Relaxed structures: P4/n SrBr2(110) on P63/mmc InSe(0001)

1 cell of SrBr2(110) on 8 of InSe(0001), with [001] along [1-100]; the film is strained by −1.6% and −1.8% in the plane and +1.6% along its normal. The learned potential PET-MAD placed the film on the substrate, for up to three pairs of terminations. DFT then relaxed up to 6 Å on each side of the interface, with the rest of the substrate held and the rest of the film rigid, and the same atoms of each slab alone.

The interface (60 Br, 48 In, 48 Se and 30 Sr atoms), relaxed in r2SCAN+rVV10:
186
Lattice="0 6.9726 0 -16.1025 0 0 0 0 64" pbc="T T F"
Se -16.096 2.33 7.375
Se -12.07 2.33 7.375
Se -8.045 2.33 7.375
Se -4.019 2.33 7.375
Se -14.083 5.816 7.375
Se -10.058 5.816 7.375
Se -6.032 5.816 7.375
Se -2.006 5.816 7.375
In -14.084 1.17 8.645
In -10.058 1.17 8.645
In -6.033 1.17 8.645
In -2.007 1.17 8.645
In -16.097 4.656 8.645
In -12.071 4.656 8.645
In -8.045 4.656 8.645
In -4.02 4.656 8.645
In -14.09 1.162 11.443
In -10.064 1.162 11.443
In -6.038 1.162 11.443
In -2.013 1.162 11.443
In -12.077 4.648 11.443
In -8.051 4.648 11.443
In -4.026 4.648 11.443
In 0 4.648 11.443
Se -12.077 2.324 12.71
Se -8.051 2.324 12.71
Se -4.026 2.324 12.71
Se 0 2.324 12.71
Se -14.09 5.81 12.71
Se -10.064 5.81 12.71
Se -6.038 5.81 12.71
Se -2.013 5.81 12.71
Se -14.09 1.162 15.839
Se -10.064 1.162 15.839
Se -6.038 1.162 15.839
Se -2.013 1.162 15.839
Se -12.077 4.648 15.839
Se -8.051 4.648 15.839
Se -4.026 4.648 15.839
Se 0 4.648 15.839
In -12.077 2.324 17.107
In -8.051 2.324 17.107
In -4.026 2.324 17.107
In 0 2.324 17.107
In -14.09 5.81 17.107
In -10.064 5.81 17.107
In -6.038 5.81 17.107
In -2.013 5.81 17.107
In -12.077 2.324 19.898
In -8.051 2.324 19.898
In -4.026 2.324 19.898
In 0 2.324 19.898
In -14.09 5.81 19.898
In -10.064 5.81 19.898
In -6.038 5.81 19.898
In -2.013 5.81 19.898
Se -14.09 1.162 21.165
Se -10.064 1.162 21.165
Se -6.038 1.162 21.165
Se -2.013 1.162 21.165
Se -12.077 4.648 21.165
Se -8.051 4.648 21.165
Se -4.026 4.648 21.165
Se 0 4.648 21.165
Se -12.077 2.324 24.294
Se -8.051 2.324 24.294
Se -4.026 2.324 24.294
Se 0 2.324 24.294
Se -14.09 5.81 24.294
Se -10.064 5.81 24.294
Se -6.038 5.81 24.294
Se -2.013 5.81 24.294
In -6.035 1.156 25.53
In -16.098 4.652 25.545
In -12.078 4.65 25.547
In -14.092 1.154 25.558
In -10.068 1.171 25.56
In -2.014 1.162 25.589
In -4.031 4.647 25.56
In -8.046 4.652 25.581
In -14.094 1.173 28.342
In -10.066 1.201 28.34
In -6.064 1.163 28.285
In -16.086 4.623 28.316
In -12.066 4.671 28.328
In -2.016 1.134 28.398
In -4.031 4.64 28.352
In -8.067 4.661 28.394
Se -16.089 2.329 29.593
Se -12.111 2.347 29.604
Se -8.028 2.309 29.592
Se -4.078 2.299 29.597
Se -1.998 5.747 29.599
Se -14.085 5.798 29.639
Se -6.019 5.845 29.649
Se -10.079 5.872 29.604
Br -9.975 3.542 32.128
Br -1.901 1.125 32.193
Sr -4.719 0.481 32.739
Sr -12.773 4.252 32.737
Br -14.617 1.942 33.096
Br -6.575 2.791 33.096
Br -3.528 4.728 33.174
Br -11.566 6.958 33.185
Sr -9.168 1.558 34.219
Sr -1.119 3.176 34.218
Br -14.949 5.275 34.724
Br -6.901 6.427 34.717
Br -3.591 1.474 35.377
Br -11.629 3.261 35.366
Sr -13.312 0.692 35.716
Sr -5.263 4.045 35.717
Br -0.16 1.589 36.648
Br -8.209 3.15 36.651
Br -2.105 4.929 36.7
Br -10.149 6.782 36.706
Sr -2.719 0.638 38.248
Sr -10.78 4.098 38.246
Br -13.289 2.356 38.359
Br -5.229 2.386 38.366
Br -13.283 5.86 38.358
Br -5.233 5.855 38.363
Sr -7.738 0.645 38.478
Sr -15.799 4.105 38.474
Br -8.305 4.956 39.997
Br -0.244 6.758 39.998
Br -10.237 1.604 40.07
Br -2.176 3.13 40.072
Sr -13.182 0.631 40.942
Sr -5.146 4.113 40.943
Br -6.872 1.597 41.532
Br -14.916 3.142 41.527
Br -11.705 4.966 41.555
Br -3.641 6.732 41.557
Sr -1.204 1.403 42.529
Sr -9.261 3.338 42.527
Br -11.654 1.601 43.528
Br -3.593 3.147 43.524
Br -6.821 4.98 43.498
Br -14.863 6.743 43.497
Sr -5.321 0.631 44.11
Sr -13.385 4.109 44.112
Br -8.29 1.611 44.982
Br -0.229 3.139 44.985
Br -10.224 4.956 45.055
Br -2.157 6.759 45.06
Sr -10.77 0.638 46.579
Sr -2.729 4.098 46.577
Br -13.28 2.386 46.697
Br -5.237 2.356 46.69
Br -13.284 5.855 46.694
Br -5.231 5.86 46.689
Sr -15.79 0.645 46.809
Sr -7.748 4.105 46.805
Br -0.254 4.956 48.328
Br -8.295 6.758 48.328
Br -2.186 1.604 48.401
Br -10.227 3.13 48.403
Sr -5.131 0.631 49.273
Sr -13.197 4.113 49.274
Br -14.923 1.597 49.863
Br -6.864 3.142 49.858
Br -3.654 4.966 49.886
Br -11.693 6.732 49.888
Sr -9.255 1.403 50.86
Sr -1.21 3.338 50.858
Br -3.599 1.52 51.804
Br -11.654 3.217 51.798
Br -14.89 5.055 51.839
Br -6.837 6.654 51.839
Sr -13.382 0.755 52.601
Sr -5.33 3.988 52.6
Br -10.327 0.045 53.37
Br -0.215 1.606 53.395
Br -8.271 3.138 53.392
Br -2.277 4.696 53.369
Sr -2.862 0.417 54.673
Sr -10.92 4.322 54.667
Sr -7.579 0.41 54.847
Sr -15.633 4.327 54.852
Br -5.172 2.227 55.232
Br -13.225 2.508 55.239
Br -5.248 5.625 55.193
Br -13.307 6.088 55.187
Br -9.013 5.454 56.631
Br -0.951 6.262 56.636

The strained slab of P4/n SrBr2(110) alone (60 Br and 30 Sr atoms), relaxed in r2SCAN+rVV10:
90
Lattice="0 6.9726 0 -16.1025 0 0 0 0 38.4" pbc="T T F"
Br -2.262 1.681 6.721
Br -10.309 3.064 6.719
Sr -4.757 0.659 7.857
Sr -12.803 4.079 7.855
Br -14.74 1.815 8.12
Br -6.686 2.929 8.125
Br -3.57 4.962 8.355
Br -11.621 6.754 8.352
Sr -9.243 1.555 9.149
Sr -1.192 3.186 9.14
Br -14.947 5.133 9.885
Br -6.899 6.582 9.896
Br -3.557 1.566 10.402
Br -11.606 3.172 10.398
Sr -13.382 0.639 10.785
Sr -5.328 4.104 10.786
Br -0.194 1.611 11.664
Br -8.248 3.131 11.671
Br -2.114 4.947 11.766
Br -10.164 6.774 11.769
Sr -2.731 0.638 13.293
Sr -10.792 4.098 13.29
Br -13.301 2.356 13.404
Br -5.241 2.385 13.41
Br -13.294 5.859 13.403
Br -5.245 5.854 13.408
Sr -7.75 0.645 13.523
Sr -15.811 4.104 13.518
Br -8.317 4.956 15.042
Br -0.256 6.758 15.042
Br -10.249 1.603 15.115
Br -2.188 3.129 15.117
Sr -13.194 0.631 15.986
Sr -5.158 4.113 15.988
Br -6.884 1.597 16.576
Br -14.928 3.142 16.572
Br -11.717 4.966 16.599
Br -3.653 6.732 16.602
Sr -1.216 1.403 17.573
Sr -9.273 3.338 17.572
Br -6.833 4.98 18.543
Br -14.875 6.743 18.541
Br -11.666 1.601 18.572
Br -3.605 3.147 18.569
Sr -5.333 0.631 19.155
Sr -13.397 4.109 19.157
Br -8.302 1.611 20.027
Br -0.241 3.139 20.03
Br -10.236 4.956 20.1
Br -2.169 6.759 20.105
Sr -10.782 0.638 21.624
Sr -2.741 4.098 21.621
Br -13.292 2.385 21.741
Br -5.249 2.356 21.735
Br -13.296 5.854 21.739
Br -5.243 5.859 21.734
Sr -7.76 4.104 21.849
Sr -15.802 0.645 21.854
Br -2.197 1.603 23.446
Br -10.239 3.129 23.448
Br -0.266 4.956 23.373
Br -8.307 6.758 23.373
Sr -5.143 0.631 24.317
Sr -13.209 4.113 24.319
Br -14.935 1.597 24.907
Br -6.876 3.142 24.903
Br -3.666 4.966 24.93
Br -11.704 6.732 24.933
Sr -9.267 1.403 25.904
Sr -1.222 3.338 25.902
Br -3.611 1.519 26.849
Br -11.666 3.217 26.842
Br -14.902 5.055 26.884
Br -6.849 6.654 26.883
Sr -13.394 0.755 27.646
Sr -5.342 3.988 27.645
Br -10.339 0.045 28.415
Br -0.228 1.606 28.439
Br -8.283 3.138 28.437
Br -2.289 4.696 28.414
Sr -2.874 0.417 29.718
Sr -10.932 4.322 29.711
Sr -7.591 0.41 29.892
Sr -15.645 4.327 29.896
Br -5.26 5.624 30.238
Br -13.319 6.088 30.232
Br -5.184 2.227 30.276
Br -13.237 2.508 30.283
Br -9.025 5.454 31.675
Br -0.963 6.261 31.681

The interface (60 Br, 48 In, 48 Se and 30 Sr atoms), relaxed in r2SCAN+rVV10:
186
Lattice="0 6.9726 0 -16.1025 0 0 0 0 64" pbc="T T F"
Se -16.096 2.33 6.969
Se -12.07 2.33 6.969
Se -8.045 2.33 6.969
Se -4.019 2.33 6.969
Se -14.083 5.816 6.969
Se -10.058 5.816 6.969
Se -6.032 5.816 6.969
Se -2.006 5.816 6.969
In -14.084 1.17 8.238
In -10.058 1.17 8.238
In -6.033 1.17 8.238
In -2.007 1.17 8.238
In -16.097 4.656 8.238
In -12.071 4.656 8.238
In -8.045 4.656 8.238
In -4.02 4.656 8.238
In -14.09 1.162 11.036
In -10.064 1.162 11.036
In -6.038 1.162 11.036
In -2.013 1.162 11.036
In -12.077 4.648 11.036
In -8.051 4.648 11.036
In -4.026 4.648 11.036
In 0 4.648 11.036
Se -12.077 2.324 12.303
Se -8.051 2.324 12.303
Se -4.026 2.324 12.303
Se 0 2.324 12.303
Se -14.09 5.81 12.303
Se -10.064 5.81 12.303
Se -6.038 5.81 12.303
Se -2.013 5.81 12.303
Se -14.09 1.162 15.432
Se -10.064 1.162 15.432
Se -6.038 1.162 15.432
Se -2.013 1.162 15.432
Se -12.077 4.648 15.432
Se -8.051 4.648 15.432
Se -4.026 4.648 15.432
Se 0 4.648 15.432
In -12.077 2.324 16.7
In -8.051 2.324 16.7
In -4.026 2.324 16.7
In 0 2.324 16.7
In -14.09 5.81 16.7
In -10.064 5.81 16.7
In -6.038 5.81 16.7
In -2.013 5.81 16.7
In -12.077 2.324 19.491
In -8.051 2.324 19.491
In -4.026 2.324 19.491
In 0 2.324 19.491
In -14.09 5.81 19.491
In -10.064 5.81 19.491
In -6.038 5.81 19.491
In -2.013 5.81 19.491
Se -14.09 1.162 20.759
Se -10.064 1.162 20.759
Se -6.038 1.162 20.759
Se -2.013 1.162 20.759
Se -12.077 4.648 20.759
Se -8.051 4.648 20.759
Se -4.026 4.648 20.759
Se 0 4.648 20.759
Se -12.077 2.324 23.888
Se -8.051 2.324 23.888
Se -4.026 2.324 23.888
Se 0 2.324 23.888
Se -14.09 5.81 23.888
Se -10.064 5.81 23.888
Se -6.038 5.81 23.888
Se -2.013 5.81 23.888
In -14.095 1.157 25.14
In -8.043 4.641 25.11
In -12.079 4.653 25.148
In -10.062 1.173 25.152
In -6.04 1.163 25.164
In -2.013 1.162 25.165
In -16.099 4.65 25.169
In -4.029 4.649 25.168
In -14.116 1.193 27.913
In -10.058 1.222 27.925
In -12.066 4.628 27.927
In -7.981 4.604 27.856
In -6.047 1.173 27.963
In -2.018 1.159 27.965
In -4.016 4.632 27.976
In -0.024 4.628 27.983
Se -9.98 5.816 29.045
Se -12.112 2.322 29.169
Se -8.052 2.342 29.236
Se -4.031 2.313 29.245
Se -0.005 2.311 29.25
Se -14.07 5.828 29.202
Se -6.061 5.805 29.224
Se -2.018 5.812 29.251
Br -10.69 0.735 31.892
Br -11.031 4.204 31.901
Sr -8.415 5.83 32.279
Sr -13.33 6.053 32.538
Br -0.001 4.997 33.222
Br -5.573 6.454 33.234
Br -13.778 1.913 33.338
Br -7.825 3.196 33.512
Sr -10.741 2.447 34.425
Sr -2.71 5.869 34.541
Br -4.265 3.332 35.007
Br -1.194 1.426 35.087
Br -9.13 6.737 35.111
Br -12.492 4.973 35.191
Sr -14.923 3.133 35.937
Sr -6.696 4.928 35.933
Br -12.42 1.508 36.941
Br -9.191 3.344 37.012
Br -1.117 4.899 37.006
Br -4.41 6.726 36.998
Sr -2.848 2.363 37.576
Sr -10.853 5.884 37.662
Br -15.8 1.52 38.537
Br -5.831 3.345 38.459
Br -13.872 4.873 38.462
Br -7.764 6.69 38.532
Sr -8.31 2.372 40.056
Sr -0.269 5.831 40.054
Br -10.825 0.616 40.171
Br -2.772 0.621 40.166
Br -10.821 4.119 40.174
Br -2.778 4.09 40.167
Sr -13.33 2.379 40.286
Sr -5.288 5.838 40.282
Br -5.835 1.519 41.806
Br -13.897 6.69 41.805
Br -15.828 3.337 41.878
Br -7.768 4.863 41.88
Sr -2.671 2.364 42.749
Sr -10.737 5.847 42.751
Br -12.464 3.331 43.34
Br -4.405 4.876 43.335
Br -9.233 1.493 43.365
Br -1.194 6.7 43.363
Sr -6.795 3.136 44.337
Sr -14.852 5.072 44.335
Br -4.352 1.504 45.305
Br -1.143 3.334 45.336
Br -9.185 4.881 45.332
Br -12.413 6.714 45.306
Sr -10.912 2.365 45.918
Sr -2.874 5.843 45.92
Br -13.882 3.345 46.79
Br -5.821 4.873 46.793
Br -7.749 1.52 46.868
Br -15.815 6.69 46.863
Sr -0.259 2.372 48.387
Sr -8.32 5.831 48.385
Br -10.823 0.621 48.497
Br -2.773 0.616 48.502
Br -10.829 4.09 48.498
Br -2.769 4.119 48.505
Sr -5.279 2.379 48.617
Sr -13.339 5.838 48.613
Br -13.886 1.519 50.136
Br -5.845 6.69 50.136
Br -7.777 3.337 50.209
Br -15.819 4.863 50.211
Sr -10.722 2.364 51.081
Sr -2.686 5.847 51.082
Br -1.131 1.482 51.674
Br -4.428 3.319 51.659
Br -12.435 4.861 51.708
Br -9.225 6.707 51.776
Sr -14.936 3.27 52.726
Sr -6.718 5.091 52.752
Br -12.468 1.431 53.571
Br -9.179 3.292 53.56
Br -1.263 4.869 53.645
Br -4.333 6.78 53.58
Sr -2.84 2.347 54.123
Sr -10.89 5.79 54.404
Br -13.784 5.005 55.172
Br -5.649 3.198 55.346
Br -7.893 6.355 55.335
Br -16.009 1.769 55.403
Sr -8.412 2.176 56.188
Sr -13.146 2.356 56.334
Br -10.937 0.502 57.044
Br -10.633 4.008 57.024

The strained slab of P4/n SrBr2(110) alone (60 Br and 30 Sr atoms), relaxed in r2SCAN+rVV10:
90
Lattice="0 6.9726 0 -16.1025 0 0 0 0 38.4" pbc="T T F"
Br -10.692 0.767 6.505
Br -10.999 4.231 6.519
Sr -8.489 5.882 7.199
Sr -13.207 6.062 7.384
Br -5.622 6.466 8.126
Br -13.733 1.893 8.204
Br -15.974 5.042 8.203
Br -7.853 3.228 8.364
Sr -10.744 2.453 9.147
Sr -2.697 5.887 9.406
Br -1.197 1.453 9.943
Br -4.27 3.36 9.874
Br -12.429 4.953 10.011
Br -9.157 6.805 9.966
Sr -14.914 3.153 10.781
Sr -6.705 4.955 10.792
Br -12.417 1.52 11.771
Br -9.206 3.372 11.836
Br -1.115 4.914 11.871
Br -4.416 6.746 11.852
Sr -2.851 2.381 12.43
Sr -10.864 5.904 12.518
Br -5.833 3.363 13.31
Br -13.874 4.891 13.313
Br -15.803 1.538 13.388
Br -7.767 6.708 13.383
Sr -8.313 2.39 14.907
Sr -0.272 5.849 14.905
Br -10.827 0.634 15.022
Br -2.774 0.639 15.017
Br -10.823 4.137 15.024
Br -2.78 4.108 15.018
Sr -13.332 2.397 15.137
Sr -5.291 5.856 15.133
Br -5.838 1.537 16.656
Br -15.831 3.355 16.729
Br -7.77 4.881 16.731
Br -13.899 6.708 16.656
Sr -2.674 2.382 17.6
Sr -10.74 5.865 17.602
Br -9.235 1.511 18.216
Br -12.466 3.349 18.191
Br -4.407 4.894 18.186
Br -1.197 6.718 18.214
Sr -6.798 3.154 19.188
Sr -14.855 5.09 19.186
Br -4.354 1.522 20.155
Br -1.146 3.353 20.186
Br -9.188 4.899 20.183
Br -12.415 6.732 20.157
Sr -10.915 2.383 20.769
Sr -2.876 5.861 20.771
Br -13.884 3.363 21.641
Br -5.823 4.891 21.644
Br -7.752 1.538 21.719
Br -15.818 6.708 21.714
Sr -0.262 2.39 23.238
Sr -8.323 5.849 23.235
Br -10.825 0.639 23.348
Br -10.832 4.108 23.349
Br -2.776 0.634 23.353
Br -2.772 4.137 23.355
Sr -5.281 2.397 23.468
Sr -13.342 5.856 23.463
Br -13.889 1.537 24.987
Br -5.848 6.708 24.987
Br -7.78 3.355 25.06
Br -15.822 4.881 25.062
Sr -10.725 2.382 25.931
Sr -2.688 5.865 25.933
Br -1.134 1.5 26.525
Br -4.431 3.337 26.51
Br -12.437 4.879 26.559
Br -9.228 6.725 26.627
Sr -14.939 3.288 27.577
Sr -6.72 5.109 27.603
Br -12.47 1.449 28.422
Br -9.182 3.31 28.41
Br -4.335 6.798 28.431
Br -1.266 4.887 28.496
Sr -2.843 2.365 28.974
Sr -10.893 5.808 29.255
Br -13.787 5.023 30.023
Br -5.651 3.216 30.196
Br -7.896 6.373 30.186
Br -16.012 1.787 30.254
Sr -8.415 2.194 31.039
Sr -13.148 2.374 31.185
Br -10.939 0.52 31.895
Br -10.636 4.026 31.874

The interface (60 Br, 48 In, 48 Se and 30 Sr atoms), relaxed in r2SCAN+rVV10:
186
Lattice="0 6.9726 0 -16.1025 0 0 0 0 64" pbc="T T F"
Se -16.096 2.33 7.167
Se -12.07 2.33 7.167
Se -8.045 2.33 7.167
Se -4.019 2.33 7.167
Se -14.083 5.816 7.167
Se -10.058 5.816 7.167
Se -6.032 5.816 7.167
Se -2.006 5.816 7.167
In -14.084 1.17 8.436
In -10.058 1.17 8.436
In -6.033 1.17 8.436
In -2.007 1.17 8.436
In -16.097 4.656 8.436
In -12.071 4.656 8.436
In -8.045 4.656 8.436
In -4.02 4.656 8.436
In -14.09 1.162 11.234
In -10.064 1.162 11.234
In -6.038 1.162 11.234
In -2.013 1.162 11.234
In -12.077 4.648 11.234
In -8.051 4.648 11.234
In -4.026 4.648 11.234
In 0 4.648 11.234
Se -12.077 2.324 12.502
Se -8.051 2.324 12.502
Se -4.026 2.324 12.502
Se 0 2.324 12.502
Se -14.09 5.81 12.502
Se -10.064 5.81 12.502
Se -6.038 5.81 12.502
Se -2.013 5.81 12.502
Se -14.09 1.162 15.631
Se -10.064 1.162 15.631
Se -6.038 1.162 15.631
Se -2.013 1.162 15.631
Se -12.077 4.648 15.631
Se -8.051 4.648 15.631
Se -4.026 4.648 15.631
Se 0 4.648 15.631
In -12.077 2.324 16.898
In -8.051 2.324 16.898
In -4.026 2.324 16.898
In 0 2.324 16.898
In -14.09 5.81 16.898
In -10.064 5.81 16.898
In -6.038 5.81 16.898
In -2.013 5.81 16.898
In -12.077 2.324 19.689
In -8.051 2.324 19.689
In -4.026 2.324 19.689
In 0 2.324 19.689
In -14.09 5.81 19.689
In -10.064 5.81 19.689
In -6.038 5.81 19.689
In -2.013 5.81 19.689
Se -14.09 1.162 20.957
Se -10.064 1.162 20.957
Se -6.038 1.162 20.957
Se -2.013 1.162 20.957
Se -12.077 4.648 20.957
Se -8.051 4.648 20.957
Se -4.026 4.648 20.957
Se 0 4.648 20.957
Se -12.077 2.324 24.086
Se -8.051 2.324 24.086
Se -4.026 2.324 24.086
Se 0 2.324 24.086
Se -14.09 5.81 24.086
Se -10.064 5.81 24.086
Se -6.038 5.81 24.086
Se -2.013 5.81 24.086
In -12.079 4.643 25.343
In -4.021 4.645 25.343
In -0.001 4.66 25.332
In -14.088 1.161 25.355
In -10.065 1.164 25.356
In -6.041 1.164 25.363
In -2.015 1.16 25.362
In -8.052 4.65 25.352
In -14.088 1.169 28.142
In -10.078 1.153 28.149
In -12.092 4.637 28.115
In -4.003 4.626 28.12
In -16.095 4.717 28.095
In -8.063 4.662 28.138
In -6.035 1.167 28.166
In -2.025 1.175 28.16
Se 0 2.409 29.336
Se -12.082 2.326 29.422
Se -8.067 2.346 29.417
Se -4.029 2.328 29.439
Se -14.074 5.812 29.398
Se -10.1 5.79 29.39
Se -6.004 5.783 29.381
Se -2.017 5.807 29.414
Br -15.97 0.4 32.049
Br -8.04 6.743 32.074
Br -3.824 3.725 33.245
Br -3.649 0.353 33.293
Br -11.866 3.594 33.266
Br -11.706 6.966 33.306
Sr -9.431 1.822 33.677
Sr -1.393 5.481 33.683
Sr -14.086 1.701 33.896
Sr -6.039 5.607 33.886
Br -6.626 1.362 35.139
Br -0.652 2.842 35.133
Br -8.698 4.447 35.16
Br -14.679 5.951 35.169
Sr -3.596 2.004 35.904
Sr -11.646 5.306 35.91
Br -10.113 0.985 36.668
Br -13.341 2.809 36.725
Br -5.289 4.496 36.718
Br -2.071 6.319 36.666
Sr -7.689 2.682 37.663
Sr -15.746 4.618 37.661
Br -5.246 1.051 38.631
Br -13.307 6.26 38.633
Br -2.037 2.881 38.662
Br -10.079 4.427 38.658
Sr -11.806 1.911 39.245
Sr -3.768 5.389 39.247
Br -14.776 2.891 40.117
Br -6.715 4.419 40.12
Br -8.643 1.067 40.195
Br -0.607 6.236 40.19
Sr -1.153 1.918 41.714
Sr -9.214 5.378 41.711
Br -11.717 0.167 41.824
Br -3.667 0.162 41.829
Br -11.723 3.636 41.825
Br -3.663 3.665 41.831
Sr -6.173 1.925 41.944
Sr -14.233 5.385 41.939
Br -14.78 1.065 43.463
Br -8.671 2.883 43.536
Br -0.61 4.41 43.538
Br -6.739 6.236 43.463
Sr -11.616 1.911 44.407
Sr -3.58 5.393 44.409
Br -2.075 1.04 45.023
Br -5.306 2.877 44.997
Br -13.35 4.422 44.993
Br -10.14 6.246 45.02
Sr -15.741 2.682 45.994
Sr -7.695 4.618 45.992
Br -13.297 1.051 46.962
Br -10.089 2.881 46.993
Br -2.028 4.427 46.989
Br -5.255 6.26 46.964
Sr -3.755 1.911 47.576
Sr -11.819 5.389 47.578
Br -6.724 2.891 48.448
Br -0.592 1.067 48.526
Br -14.766 4.419 48.451
Br -8.658 6.236 48.521
Sr -9.205 1.918 50.045
Sr -1.163 5.378 50.042
Br -11.719 0.162 50.16
Br -3.666 0.167 50.155
Br -3.672 3.636 50.156
Br -11.715 3.665 50.162
Sr -14.224 1.925 50.275
Sr -6.182 5.385 50.27
Br -6.785 1.083 51.796
Br -14.842 6.218 51.794
Br -0.662 2.889 51.895
Br -8.711 4.413 51.897
Sr -3.574 1.919 52.774
Sr -11.627 5.388 52.776
Br -13.403 2.855 53.168
Br -5.355 4.448 53.164
Br -2.021 6.394 53.642
Br -10.065 0.902 53.653
Sr -7.712 2.83 54.413
Sr -15.761 4.481 54.409
Br -5.323 1.062 55.213
Br -13.376 6.243 55.212
Br -2.208 3.095 55.438
Br -10.264 4.207 55.439
Sr -12.205 1.951 55.714
Sr -4.153 5.351 55.707
Br -14.7 2.975 56.837
Br -6.642 4.336 56.84

The strained slab of P4/n SrBr2(110) alone (60 Br and 30 Sr atoms), relaxed in r2SCAN+rVV10:
90
Lattice="0 6.9726 0 -16.1025 0 0 0 0 38.4" pbc="T T F"
Br -15.999 0.587 6.726
Br -7.947 6.754 6.721
Br -11.79 3.521 8.128
Br -3.731 3.806 8.126
Br -3.657 0.409 8.166
Br -11.707 6.915 8.165
Sr -9.38 1.7 8.514
Sr -1.326 5.628 8.512
Sr -14.093 1.713 8.687
Sr -6.045 5.618 8.684
Br -6.621 1.34 9.988
Br -0.63 2.899 9.964
Br -8.683 4.423 9.961
Br -14.672 5.991 9.991
Sr -3.568 2.05 10.756
Sr -11.623 5.281 10.757
Br -10.113 0.973 11.524
Br -2.065 6.348 11.521
Br -13.349 2.817 11.557
Br -5.306 4.512 11.553
Sr -7.693 2.694 12.502
Sr -15.75 4.63 12.5
Br -5.249 1.062 13.47
Br -2.041 2.892 13.501
Br -10.082 4.438 13.497
Br -13.31 6.271 13.472
Sr -11.81 1.923 14.083
Sr -3.771 5.4 14.085
Br -8.646 1.078 15.033
Br -14.779 2.902 14.955
Br -6.718 4.43 14.959
Br -0.61 6.247 15.028
Sr -9.218 5.389 16.55
Sr -1.157 1.929 16.553
Br -11.72 0.178 16.662
Br -3.671 0.173 16.667
Br -11.726 3.648 16.664
Br -3.667 3.677 16.67
Sr -6.176 1.936 16.782
Sr -14.237 5.396 16.778
Br -14.784 1.077 18.302
Br -6.743 6.247 18.302
Br -8.675 2.895 18.375
Br -0.614 4.421 18.376
Sr -11.62 1.922 19.246
Sr -3.583 5.405 19.247
Br -5.31 2.889 19.836
Br -13.354 4.433 19.831
Br -2.079 1.051 19.861
Br -10.143 6.257 19.859
Sr -15.744 2.694 20.833
Sr -7.699 4.63 20.831
Br -13.3 1.062 21.801
Br -10.092 2.892 21.832
Br -2.031 4.438 21.828
Br -5.259 6.271 21.803
Sr -3.759 1.923 22.414
Sr -11.822 5.4 22.416
Br -6.728 2.902 23.286
Br -14.769 4.43 23.29
Br -0.595 1.078 23.364
Br -8.662 6.247 23.359
Sr -9.208 1.929 24.884
Sr -1.167 5.389 24.881
Br -11.722 0.173 24.998
Br -3.669 0.178 24.993
Br -3.675 3.648 24.994
Br -11.718 3.677 25.001
Sr -14.227 1.936 25.113
Sr -6.186 5.396 25.109
Br -6.789 1.094 26.635
Br -14.846 6.229 26.632
Br -0.665 2.9 26.734
Br -8.714 4.425 26.736
Sr -3.577 1.931 27.613
Sr -11.63 5.399 27.615
Br -13.406 2.867 28.007
Br -5.359 4.46 28.002
Br -10.068 0.913 28.492
Br -2.024 6.405 28.481
Sr -15.764 4.493 29.247
Sr -7.715 2.841 29.252
Br -5.326 1.074 30.051
Br -13.379 6.255 30.05
Br -2.212 3.106 30.276
Br -10.267 4.218 30.277
Sr -4.157 5.362 30.546
Sr -12.209 1.963 30.553
Br -14.703 2.986 31.675
Br -6.645 4.347 31.679
